Relaxed structures: P4/mmm NbRu(111) on Fdd2 Sr3As4(010)

5 cells of NbRu(111) on 2 of Sr3As4(010), with [11-2] along [101]; the film is strained by +4.3% and −1.3% in the plane and −1.8% along its normal. The learned potential PET-MAD placed the film on the substrate, for up to three pairs of terminations. DFT then relaxed up to 6 Å on each side of the interface, with the rest of the substrate held and the rest of the film rigid, and the same atoms of each slab alone.

The interface (40 As, 35 Nb, 35 Ru and 30 Sr atoms), relaxed in r2SCAN+rVV10:
140
Lattice="2.9918 7.4358 0 -8.9755 7.4358 0 0 0 48" pbc="T T F"
As -1.534 4.974 7.115
As -4.526 12.409 7.115
Sr -4.499 3.936 7.212
Sr 1.485 3.936 7.212
As -6.03 8.73 8.333
As -0.046 8.73 8.333
As -6.018 6.245 8.604
As -0.034 6.245 8.604
Sr -2.989 7.372 8.68
Sr -5.981 14.808 8.68
As -7.562 9.878 9.947
As -1.579 9.878 9.947
Sr -1.609 3.7 10.024
Sr -4.6 11.135 10.024
Sr -6.155 7.476 11.532
Sr -0.172 7.476 11.532
As -3.116 6.129 11.6
As -6.107 13.565 11.6
As -1.482 2.44 12.968
Sr -4.48 3.718 13.01
As -4.474 9.876 12.968
Sr -7.472 11.154 13.01
As -1.482 4.996 13.053
As -4.474 12.432 13.053
As -6.093 8.713 14.437
As -0.109 8.713 14.437
Sr -3.142 7.404 14.493
Sr 2.841 7.404 14.493
Sr -1.646 3.686 16
Sr -4.638 11.122 16
As -4.597 4.995 16.057
As 1.387 4.995 16.057
As 0.014 1.278 17.441
As -2.978 8.714 17.441
As -2.978 6.158 17.525
Sr -5.976 7.436 17.483
Sr 0.008 7.436 17.483
As -5.969 13.593 17.525
As -1.605 2.441 18.91
As -4.597 9.877 18.91
Sr 1.345 3.75 18.966
Sr -1.646 11.186 18.966
As -6.093 6.159 20.529
As -0.109 6.159 20.529
Sr -3.142 7.468 20.473
Sr 2.841 7.468 20.473
As -7.465 9.876 21.914
As -1.482 9.876 21.914
Sr -1.488 3.718 21.956
As -4.474 4.996 21.998
As 1.51 4.996 21.998
Sr -4.48 11.154 21.956
Sr -6.107 7.339 23.421
Sr -0.173 7.346 23.397
As -0.011 1.251 23.474
As -2.99 8.719 23.503
Sr 1.393 3.813 24.838
As -1.683 4.956 24.766
As -4.586 12.406 24.833
Sr -4.679 3.884 24.973
Sr -6.038 14.657 26.305
Sr -2.636 7.344 26.472
Sr -1.319 3.636 27.387
Sr -4.632 11.466 27.722
As 1.446 4.95 27.852
As 0.048 6.982 27.864
As -4.917 8.441 28.117
As -4.894 5.846 28.194
As 0.39 1.304 28.847
As -0.889 10.065 28.788
Ru -7.045 6.734 29.736
Ru -3.18 9.383 29.723
Ru 1.211 3.494 29.85
Ru -2.98 5.052 29.807
Ru 0.956 8.262 29.779
Nb 2.435 6.104 30.121
Nb -1.702 7.396 30.133
Nb -6.067 9.094 30.313
Nb -2.45 11.918 30.404
Nb -1.228 3.153 30.532
Ru -5.018 11.505 31.273
Ru -0.19 5.636 31.364
Ru -4.424 7.12 31.363
Ru -0.834 10.01 31.44
Ru 0.396 1.123 31.462
Nb -7.006 6.49 32.201
Nb 0.748 7.967 32.239
Nb -3.5 9.459 32.19
Nb 1.39 3.674 32.347
Nb -2.845 5.111 32.314
Ru 2.425 6.113 32.949
Ru -1.822 7.597 32.955
Ru -1.237 3.029 33.112
Ru -6.086 8.981 33.076
Ru -2.478 11.877 33.089
Nb -0.328 5.463 34.014
Nb -4.46 6.911 33.987
Nb -5.143 11.405 34.026
Nb 0.295 0.94 34.054
Nb -0.927 9.851 34.053
Ru 1.214 3.307 34.883
Ru -2.975 4.794 34.883
Ru -7.163 6.281 34.883
Ru 0.615 7.768 34.883
Ru -3.573 9.255 34.883
Nb -1.415 2.722 35.775
Nb 2.175 5.697 35.775
Nb -2.013 7.184 35.775
Nb -6.202 8.671 35.775
Nb -2.612 11.645 35.775
Ru 0.137 0.672 36.759
Ru -0.461 5.133 36.759
Ru -4.649 6.621 36.759
Ru -1.059 9.595 36.759
Ru -5.248 11.082 36.759
Nb 1.138 3.16 37.574
Nb -3.05 4.647 37.574
Nb -7.239 6.135 37.574
Nb 0.54 7.622 37.574
Nb -3.649 9.109 37.574
Ru -1.46 2.639 38.47
Ru 2.13 5.614 38.47
Ru -2.058 7.101 38.47
Ru -6.247 8.588 38.47
Ru -2.657 11.562 38.47
Nb 0.135 0.665 39.537
Nb -0.463 5.127 39.537
Nb -4.651 6.614 39.537
Nb -1.061 9.588 39.537
Nb -5.25 11.075 39.537
Ru 1.134 3.14 40.14
Ru -3.055 4.627 40.14
Ru -7.243 6.114 40.14
Ru 0.535 7.601 40.14
Ru -3.653 9.088 40.14
Nb -1.462 2.661 40.931
Nb 2.128 5.635 40.931
Nb -2.06 7.122 40.931
Nb -6.249 8.609 40.931
Nb -2.658 11.584 40.931

The strained slab of P4/mmm NbRu(111) alone (35 Nb and 35 Ru atoms), relaxed in r2SCAN+rVV10:
70
Lattice="2.9918 7.4358 0 -8.9755 7.4358 0 0 0 25.6" pbc="T T F"
Ru 1.431 3.804 7.305
Ru -2.758 5.292 7.303
Ru -6.947 6.779 7.304
Ru 0.832 8.266 7.303
Ru -3.357 9.753 7.305
Nb -1.135 3.267 7.8
Nb -5.323 4.753 7.8
Nb 2.455 6.241 7.799
Nb -1.733 7.727 7.8
Nb -5.922 9.214 7.799
Ru 0.469 1.35 8.761
Ru -0.128 5.811 8.761
Ru -4.318 7.299 8.761
Ru -0.728 10.273 8.761
Ru -4.915 11.761 8.761
Nb 1.465 3.77 9.637
Nb -2.724 5.258 9.637
Nb -6.913 6.745 9.637
Nb 0.867 8.232 9.636
Nb -3.322 9.719 9.637
Ru -1.1 3.31 10.435
Ru -5.289 4.796 10.436
Ru 2.49 6.283 10.436
Ru -1.698 7.771 10.435
Ru -5.887 9.258 10.435
Nb 0.403 1.173 11.45
Nb -0.195 5.635 11.45
Nb -0.793 10.096 11.45
Nb -4.982 11.583 11.449
Nb -4.384 7.122 11.45
Ru 1.327 3.496 12.308
Ru -2.861 4.984 12.308
Ru -7.05 6.471 12.308
Ru 0.729 7.958 12.308
Ru -3.46 9.445 12.308
Nb -1.302 2.912 13.2
Nb 2.289 5.886 13.2
Nb -1.9 7.373 13.2
Nb -6.088 8.861 13.2
Nb -2.498 11.835 13.2
Ru 0.251 0.862 14.184
Ru -0.348 5.323 14.184
Ru -4.536 6.81 14.184
Ru -0.946 9.785 14.184
Ru -5.134 11.272 14.184
Nb 1.252 3.35 14.999
Nb -2.937 4.837 14.999
Nb -7.126 6.324 14.999
Nb 0.653 7.812 14.999
Nb -3.535 9.299 14.999
Ru -1.347 2.829 15.895
Ru 2.244 5.803 15.895
Ru -1.945 7.29 15.895
Ru -6.134 8.778 15.895
Ru -2.543 11.752 15.895
Nb 0.249 0.855 16.962
Nb -0.35 5.317 16.962
Nb -4.538 6.804 16.962
Nb -0.948 9.778 16.962
Nb -5.136 11.265 16.962
Ru 1.247 3.329 17.565
Ru -2.941 4.817 17.565
Ru -7.13 6.304 17.565
Ru 0.649 7.791 17.565
Ru -3.54 9.278 17.565
Nb -1.348 2.851 18.356
Nb 2.242 5.825 18.356
Nb -1.947 7.312 18.356
Nb -6.135 8.799 18.356
Nb -2.545 11.774 18.356

The interface (40 As, 35 Nb, 35 Ru and 30 Sr atoms), relaxed in r2SCAN+rVV10:
140
Lattice="2.9918 7.4358 0 -8.9755 7.4358 0 0 0 48" pbc="T T F"
As -1.534 4.974 7.234
As -4.526 12.409 7.234
Sr -4.499 3.936 7.33
Sr 1.485 3.936 7.33
As -6.03 8.73 8.451
As -0.046 8.73 8.451
As -6.018 6.245 8.722
As -0.034 6.245 8.722
Sr -2.989 7.372 8.799
Sr -5.981 14.808 8.799
Sr -1.609 3.7 10.142
As -7.562 9.878 10.065
As -1.579 9.878 10.065
Sr -4.6 11.135 10.142
Sr -6.155 7.476 11.65
Sr -0.172 7.476 11.65
As -3.116 6.129 11.718
As -6.107 13.565 11.718
As -1.482 2.44 13.086
Sr -4.48 3.718 13.129
As -4.474 9.876 13.086
Sr -7.472 11.154 13.129
As -1.482 4.996 13.171
As -4.474 12.432 13.171
Sr -3.142 7.404 14.611
Sr 2.841 7.404 14.611
As -6.093 8.713 14.555
As -0.109 8.713 14.555
Sr -1.646 3.686 16.119
Sr -4.638 11.122 16.119
As -4.597 4.995 16.175
As 1.387 4.995 16.175
As 0.014 1.278 17.559
As -2.978 6.158 17.643
Sr -5.976 7.436 17.601
Sr 0.008 7.436 17.601
As -2.978 8.714 17.559
As -5.969 13.593 17.643
As -1.605 2.441 19.028
As -4.597 9.877 19.028
Sr 1.345 3.75 19.084
Sr -1.646 11.186 19.084
As -6.093 6.159 20.648
As -0.109 6.159 20.648
Sr -3.142 7.468 20.591
Sr 2.841 7.468 20.591
As -7.465 9.876 22.032
As -1.482 9.876 22.032
Sr -1.488 3.718 22.074
As -4.474 4.996 22.116
As 1.51 4.996 22.116
Sr -4.48 11.154 22.074
As -3.016 8.696 23.53
As 0.018 1.298 23.609
Sr -6.092 7.345 23.625
Sr -0.048 7.417 23.552
As -1.768 5 24.84
Sr -1.727 11.213 25.009
Sr 1.11 3.88 25.064
As -4.779 12.173 25.06
Sr -2.536 7.465 26.36
Sr -8.58 7.288 26.527
As 0.629 8.76 26.563
As -5.612 7.67 27.067
As 0.49 6.552 27.591
Sr -1.967 4.106 27.686
Sr -5.027 10.679 27.681
As -4.815 5.474 27.855
As 0.773 3.012 28.621
As -2.721 9.007 29.035
Nb -1.451 1.216 29.309
Nb 1.952 5.49 29.575
Nb -0.976 6.755 29.737
Nb -5.74 7.298 29.705
Ru -3.405 6.019 29.955
Nb -2.325 11.451 29.994
Ru -8.343 7.437 30.43
Ru -0.651 9.157 30.508
Ru -0.331 4.352 30.555
Ru -4.932 9.948 30.695
Nb -7.477 9.752 30.988
Nb -2.7 3.878 31.278
Nb -4.364 12.666 31.307
Nb 0.921 6.826 31.524
Nb -3.285 8.145 31.481
Ru -1.084 1.896 32.111
Ru -6.737 11.912 32.335
Ru -1.769 6.144 32.403
Ru -6.076 7.728 32.373
Ru -2.412 10.659 32.422
Nb -4.577 5.713 32.657
Nb -5.75 14.616 33.049
Nb -0.219 4.12 33.123
Nb -0.691 8.61 33.072
Nb -5.031 10.114 33.174
Ru -2.864 3.695 34.003
Ru -7.66 9.557 34.031
Ru -3.988 12.669 34.026
Ru -3.464 8.053 34.079
Ru 0.657 6.462 34.19
Nb -1.299 1.633 34.937
Nb -1.897 6.095 34.937
Nb -6.086 7.582 34.937
Nb -2.495 10.556 34.937
Nb -6.684 12.043 34.937
Ru -0.337 4.023 35.828
Ru -4.526 5.51 35.828
Ru -0.936 8.485 35.828
Ru -5.124 9.972 35.828
Ru -5.722 14.433 35.828
Nb -2.932 3.517 36.677
Nb 0.658 6.492 36.677
Nb -3.53 7.979 36.677
Nb -7.719 9.466 36.677
Nb -4.128 12.44 36.677
Ru -1.351 1.516 37.673
Ru -1.95 5.977 37.673
Ru -6.138 7.464 37.673
Ru -2.548 10.438 37.673
Ru -6.737 11.926 37.673
Nb -0.356 4.003 38.552
Nb -4.544 5.49 38.552
Nb -0.954 8.465 38.552
Nb -5.143 9.952 38.552
Nb -5.741 14.413 38.552
Ru -2.948 3.486 39.301
Ru 0.642 6.46 39.301
Ru -3.546 7.947 39.301
Ru -7.735 9.434 39.301
Ru -4.145 12.409 39.301
Nb -1.363 1.539 40.368
Nb -1.962 6.001 40.368
Nb -6.15 7.488 40.368
Nb -2.56 10.462 40.368
Nb -6.749 11.949 40.368
Ru -0.362 3.996 40.909
Ru -4.55 5.483 40.909
Ru -0.96 8.457 40.909
Ru -5.149 9.944 40.909
Ru -5.747 14.406 40.909

The strained slab of P4/mmm NbRu(111) alone (35 Nb and 35 Ru atoms), relaxed in r2SCAN+rVV10:
70
Lattice="2.9918 7.4358 0 -8.9755 7.4358 0 0 0 25.6" pbc="T T F"
Nb -1.325 2.208 7.206
Nb -1.923 6.669 7.206
Nb -6.112 8.156 7.206
Nb -2.522 11.13 7.206
Nb -6.71 12.618 7.206
Ru -0.333 4.728 8.022
Ru -4.521 6.215 8.022
Ru -8.71 7.703 8.022
Ru -0.931 9.19 8.022
Ru -5.12 10.677 8.022
Nb -2.916 4.223 8.572
Nb 0.675 7.197 8.572
Nb -3.514 8.684 8.572
Nb -7.703 10.171 8.572
Nb -4.112 13.146 8.572
Ru -1.295 2.285 9.677
Ru -1.894 6.747 9.677
Ru -6.082 8.234 9.677
Ru -2.492 11.208 9.677
Ru -6.681 12.695 9.677
Nb -0.314 4.737 10.604
Nb -4.503 6.225 10.604
Nb -8.691 7.712 10.604
Nb -0.913 9.199 10.604
Nb -5.101 10.686 10.604
Ru -2.891 4.244 11.348
Ru 0.699 7.218 11.348
Ru -3.49 8.705 11.348
Ru -7.678 10.192 11.348
Ru -4.088 13.167 11.348
Nb -1.423 2.093 12.393
Nb -2.021 6.555 12.393
Nb -6.21 8.042 12.393
Nb -2.619 11.016 12.393
Nb -6.808 12.503 12.393
Ru -0.461 4.483 13.285
Ru -4.65 5.97 13.285
Ru -8.838 7.457 13.285
Ru -1.06 8.944 13.285
Ru -5.248 10.432 13.285
Nb -3.056 3.977 14.134
Nb 0.534 6.952 14.134
Nb -3.654 8.439 14.134
Nb -7.843 9.926 14.134
Nb -4.252 12.9 14.134
Ru -1.475 1.975 15.129
Ru -2.074 6.437 15.129
Ru -6.262 7.924 15.129
Ru -2.672 10.898 15.129
Ru -6.861 12.386 15.129
Nb -0.48 4.463 16.008
Nb -4.668 5.95 16.008
Nb -8.857 7.438 16.008
Nb -1.078 8.925 16.008
Nb -5.267 10.412 16.008
Ru -3.072 3.946 16.758
Ru 0.518 6.92 16.758
Ru -3.67 8.407 16.758
Ru -7.859 9.894 16.758
Ru -4.269 12.869 16.758
Nb -1.487 1.999 17.825
Nb -2.086 6.461 17.825
Nb -6.274 7.948 17.825
Nb -2.684 10.922 17.825
Nb -6.873 12.409 17.825
Ru -0.486 4.456 18.366
Ru -4.674 5.943 18.366
Ru -8.863 7.43 18.366
Ru -1.084 8.917 18.366
Ru -5.273 10.404 18.366
